Relaxed structures: Fm-3m SrO(100) on P4/mmm Ca3BN3(110)

6 cells of SrO(100) on 2 of Ca3BN3(110), with [001] along [1-10]; the film is strained by +4.9% and −2.6% in the plane and −0.2% along its normal. The learned potential PET-MAD placed the film on the substrate, for up to three pairs of terminations. DFT then relaxed up to 6 Å on each side of the interface, with the rest of the substrate held and the rest of the film rigid, and the same atoms of each slab alone.

The interface (18 B, 54 Ca, 54 N, 42 O and 42 Sr atoms), relaxed in r2SCAN+rVV10:
210
Lattice="5.0128 0 0 0 16.1975 0 0 0 51.2" pbc="T T F"
Ca 2.508 2.194 6.625
B 0 4.04 6.633
Ca 2.509 5.897 6.626
Ca 2.508 10.293 6.625
B 0 12.139 6.633
Ca 2.509 13.996 6.626
N 5.007 2.688 6.681
N 0.003 5.391 6.689
N 2.503 8.093 6.736
N 5.007 10.787 6.681
N 0.003 13.49 6.689
N 2.503 16.192 6.736
Ca 0.003 8.097 6.763
Ca 0.003 16.195 6.763
Ca 0 2.271 9.137
N 2.504 2.705 9.147
B 2.507 4.05 9.141
Ca 0.002 5.825 9.139
N 0 8.097 9.149
Ca 0 10.369 9.137
N 2.504 10.804 9.147
B 2.507 12.149 9.141
Ca 0.002 13.924 9.139
N 0 16.196 9.149
N 2.509 5.395 9.151
Ca 2.507 8.096 9.183
N 2.509 13.494 9.151
Ca 2.507 16.195 9.183
Ca 0 0 11.648
N 2.506 0 11.648
Ca 2.506 2.25 11.648
N 0 2.703 11.648
B 0 4.049 11.648
N 0 5.396 11.648
Ca 2.506 5.848 11.648
Ca 0 8.099 11.648
N 2.506 8.099 11.648
Ca 2.506 10.349 11.648
N 0 10.802 11.648
B 0 12.148 11.648
N 0 13.494 11.648
Ca 2.506 13.947 11.648
N 0 0 14.154
Ca 2.506 0 14.154
Ca 0 2.25 14.154
N 2.506 2.703 14.154
B 2.506 4.049 14.154
N 2.506 5.396 14.154
Ca 0 5.848 14.154
N 0 8.099 14.154
Ca 2.506 8.099 14.154
Ca 0 10.349 14.154
N 2.506 10.802 14.154
B 2.506 12.148 14.154
N 2.506 13.494 14.154
Ca 0 13.947 14.154
Ca 0 0 16.66
N 2.506 0 16.66
Ca 2.506 2.25 16.66
N 0 2.703 16.66
B 0 4.049 16.66
N 0 5.396 16.66
Ca 2.506 5.848 16.66
Ca 0 8.099 16.66
N 2.506 8.099 16.66
Ca 2.506 10.349 16.66
N 0 10.802 16.66
B 0 12.148 16.66
N 0 13.494 16.66
Ca 2.506 13.947 16.66
N 0 0 19.167
Ca 2.506 0 19.167
Ca 0 2.25 19.167
N 2.506 2.703 19.167
B 2.506 4.049 19.167
N 2.506 5.396 19.167
Ca 0 5.848 19.167
N 0 8.099 19.167
Ca 2.506 8.099 19.167
Ca 0 10.349 19.167
N 2.506 10.802 19.167
B 2.506 12.148 19.167
N 2.506 13.494 19.167
Ca 0 13.947 19.167
Ca 0 0 21.673
N 2.506 0 21.673
Ca 2.506 2.25 21.673
N 0 2.703 21.673
B 0 4.049 21.673
N 0 5.396 21.673
Ca 2.506 5.848 21.673
Ca 0 8.099 21.673
N 2.506 8.099 21.673
Ca 2.506 10.349 21.673
N 0 10.802 21.673
B 0 12.148 21.673
N 0 13.494 21.673
Ca 2.506 13.947 21.673
N 0.262 0.001 24.222
Ca 2.761 0.001 24.185
Ca 0.236 2.266 24.163
N 2.77 2.729 24.166
B 2.506 4.051 24.179
N 2.242 5.372 24.167
Ca 4.776 5.835 24.163
Ca 2.252 8.1 24.185
N 4.751 8.1 24.222
Ca 4.776 10.365 24.163
N 2.243 10.828 24.166
B 2.507 12.15 24.179
N 2.77 13.471 24.167
Ca 0.237 13.934 24.163
Ca 0.531 0.002 26.643
N 0.537 2.82 26.597
B 0 4.052 26.599
N 4.475 5.284 26.598
Ca 4.481 8.101 26.643
N 4.476 10.919 26.597
B 0 12.151 26.599
N 0.537 13.383 26.598
N 3.003 0.002 26.695
Ca 3.024 2.29 26.721
Ca 1.988 5.813 26.722
N 2.01 8.101 26.695
Ca 1.988 10.389 26.721
Ca 3.025 13.912 26.722
Sr 3.435 0.004 29.243
O 3.502 2.65 29.168
O 1.511 5.456 29.169
Sr 1.578 8.103 29.243
O 1.511 10.749 29.169
O 3.502 13.554 29.169
O 0.9 0.004 29.277
Sr 1.027 2.667 29.252
Sr 3.985 5.439 29.253
O 4.112 8.102 29.277
Sr 3.985 10.767 29.252
Sr 1.028 13.537 29.253
Sr 1.126 0.004 31.791
O 3.631 0.004 31.836
O 1.168 2.717 31.766
Sr 3.676 2.689 31.773
Sr 1.337 5.419 31.773
O 3.844 5.39 31.766
O 1.381 8.103 31.836
Sr 3.886 8.103 31.791
Sr 1.337 10.787 31.773
O 3.844 10.816 31.766
O 1.168 13.489 31.766
Sr 3.676 13.518 31.774
O 1.253 0.004 34.34
Sr 3.76 0.004 34.34
Sr 1.253 2.704 34.34
O 3.76 2.704 34.34
O 1.253 5.404 34.34
Sr 3.76 5.404 34.34
Sr 1.253 8.103 34.34
O 3.76 8.103 34.34
O 1.253 10.803 34.34
Sr 3.76 10.803 34.34
Sr 1.253 13.502 34.34
O 3.76 13.502 34.34
Sr 1.253 0.004 36.909
O 3.76 0.004 36.909
O 1.253 2.704 36.909
Sr 3.76 2.704 36.909
Sr 1.253 5.404 36.909
O 3.76 5.404 36.909
O 1.253 8.103 36.909
Sr 3.76 8.103 36.909
Sr 1.253 10.803 36.909
O 3.76 10.803 36.909
O 1.253 13.502 36.909
Sr 3.76 13.502 36.909
O 1.253 0.004 39.478
Sr 3.76 0.004 39.478
Sr 1.253 2.704 39.478
O 3.76 2.704 39.478
O 1.253 5.404 39.478
Sr 3.76 5.404 39.478
Sr 1.253 8.103 39.478
O 3.76 8.103 39.478
O 1.253 10.803 39.478
Sr 3.76 10.803 39.478
Sr 1.253 13.502 39.478
O 3.76 13.502 39.478
Sr 1.252 0.009 42.048
Sr 3.759 2.708 42.048
Sr 1.252 5.408 42.048
Sr 3.759 8.107 42.048
Sr 1.252 10.807 42.048
Sr 3.759 13.507 42.048
O 3.758 -0.002 42.05
O 1.252 2.698 42.05
O 3.758 5.398 42.05
O 1.252 8.097 42.05
O 3.758 10.797 42.05
O 1.252 13.496 42.05
O 3.758 2.691 44.519
O 1.252 5.391 44.519
O 3.758 8.09 44.519
O 1.252 10.79 44.519
O 3.758 13.489 44.519
O 1.252 16.189 44.519
Sr 3.758 0.004 44.586
Sr 1.252 2.703 44.586
Sr 3.758 5.403 44.586
Sr 1.252 8.102 44.586
Sr 3.758 10.802 44.586
Sr 1.252 13.502 44.586

The strained slab of Fm-3m SrO(100) alone (42 O and 42 Sr atoms), relaxed in r2SCAN+rVV10:
84
Lattice="5.0128 0 0 0 16.1975 0 0 0 28.8" pbc="T T F"
Sr 3.761 0.02 6.74
Sr 1.254 2.717 6.739
Sr 3.761 5.418 6.74
Sr 1.254 8.119 6.74
Sr 3.76 10.82 6.741
Sr 1.254 13.514 6.741
O 3.761 2.679 6.798
O 1.254 5.38 6.798
O 3.761 8.079 6.797
O 1.254 10.781 6.798
O 3.761 13.476 6.798
O 1.254 16.182 6.797
O 3.761 0.003 9.247
O 1.255 2.703 9.248
O 3.761 5.403 9.247
O 1.254 8.104 9.247
O 3.761 10.802 9.248
O 1.255 13.501 9.247
Sr 1.255 0.015 9.273
Sr 3.761 2.713 9.273
Sr 1.255 5.412 9.272
Sr 3.761 8.111 9.273
Sr 1.255 10.81 9.274
Sr 3.761 13.511 9.274
O 1.255 0.009 11.833
Sr 3.762 0.009 11.833
Sr 1.255 2.709 11.833
O 3.762 2.709 11.833
O 1.255 5.408 11.833
Sr 3.762 5.408 11.833
Sr 1.255 8.108 11.833
O 3.762 8.108 11.833
O 1.255 10.808 11.833
Sr 3.762 10.808 11.833
Sr 1.255 13.507 11.833
O 3.762 13.507 11.833
Sr 1.255 0.009 14.402
O 3.762 0.009 14.402
O 1.255 2.709 14.402
Sr 3.762 2.709 14.402
Sr 1.255 5.408 14.402
O 3.762 5.408 14.402
O 1.255 8.108 14.402
Sr 3.762 8.108 14.402
Sr 1.255 10.808 14.402
O 3.762 10.808 14.402
O 1.255 13.507 14.402
Sr 3.762 13.507 14.402
O 1.255 0.009 16.971
Sr 3.762 0.009 16.971
Sr 1.255 2.709 16.971
O 3.762 2.709 16.971
O 1.255 5.408 16.971
Sr 3.762 5.408 16.971
Sr 1.255 8.108 16.971
O 3.762 8.108 16.971
O 1.255 10.808 16.971
Sr 3.762 10.808 16.971
Sr 1.255 13.507 16.971
O 3.762 13.507 16.971
Sr 1.255 0.013 19.541
O 3.761 0.003 19.543
O 1.254 2.703 19.543
Sr 3.761 2.713 19.541
Sr 1.255 5.412 19.541
O 3.761 5.402 19.543
O 1.254 8.102 19.543
Sr 3.761 8.112 19.541
Sr 1.255 10.812 19.541
O 3.761 10.802 19.543
O 1.254 13.501 19.543
Sr 3.761 13.511 19.541
O 3.76 2.696 22.012
O 1.254 5.395 22.012
O 3.76 8.095 22.012
O 1.254 10.795 22.012
O 3.76 13.494 22.012
O 1.254 16.194 22.012
Sr 3.76 0.008 22.078
Sr 1.254 2.708 22.078
Sr 3.76 5.407 22.078
Sr 1.254 8.107 22.078
Sr 3.76 10.807 22.078
Sr 1.254 13.506 22.078
